Relaxed surfaces of CaAl2O4 (P21)

Miller indices refer to the conventional cell with roughly a = 8.2 Å, b = 8.7 Å, c = 5.1 Å, beta = 94.0°. A slab's termination, or an adsorbate's site, needn't be the most stable one. Unless it was free, the lattice is the bulk crystal's, which may come from another functional.

A (10-1) slab with NH3 added as an adsorbate (Al16Ca8H3NO32), relaxed in r2SCAN with the first 38 atoms held:
60
Lattice="8.6291 0 0 0 9.2562 0 0 0 25.0466" pbc="T T F"
O 4.113 7.736 6.154
Al 2.777 7.805 7.256
Al 5.375 8.132 7.304
O 6.601 6.859 7.544
Ca 8.367 8.474 7.576
O 1.816 0.03 7.678
O 6.356 0.365 7.66
O 1.646 6.548 7.681
Ca 3.899 3.928 8.445
O 4.095 1.806 8.481
O 3.999 8.326 8.546
O 1.82 3.703 8.812
Al 2.963 0.583 8.888
Al 5.733 1.428 8.961
Al 1.461 5.398 9.01
Al 7.151 6.3 9.136
O 6.254 3.123 9.407
O 7.772 7.864 9.632
O 8.512 5.266 9.752
O 5.73 5.803 10.033
Ca 8.596 3.011 10.348
O 2.625 5.884 10.282
O 5.751 0.464 10.48
Ca 4.228 7.556 10.505
O 2.751 0.481 10.645
Al 5.774 4.181 10.73
Al 7.272 8.929 10.923
O 8.549 0.839 11.198
O 4.235 3.624 11.349
Al 2.958 4.79 11.623
Al 1.459 0.282 11.816
O 7.066 3.982 11.902
Ca 8.543 6.163 12.042
O 1.436 3.999 12.067
Ca 4.282 1.452 12.198
O 6.94 7.835 12.265
O 1.416 7.916 12.513
O 4.197 8.453 12.795
O 3.585 5.88 12.817
O 1.987 1.417 13.127
Al 2.864 7.403 13.362
Al 5.782 8.339 13.534
Al 1.43 3.05 13.587
O 6.115 0.776 13.746
Al 7.289 3.872 13.655
O 8.335 5.396 14.004
O 8.431 2.681 14.089
Ca 8.221 0.547 14.176
O 2.077 4.115 14.876
O 6.169 4.436 14.889
Ca 4.103 5.246 14.898
O 5.964 7.169 14.861
O 2.338 6.838 14.961
Al 1.093 5.587 15.211
Al 7.114 5.929 15.272
H 1.477 8.797 16.225
N 0.473 8.924 16.333
O 8.47 6.047 16.372
H 0.139 7.981 16.57
H 0.335 0.256 17.147
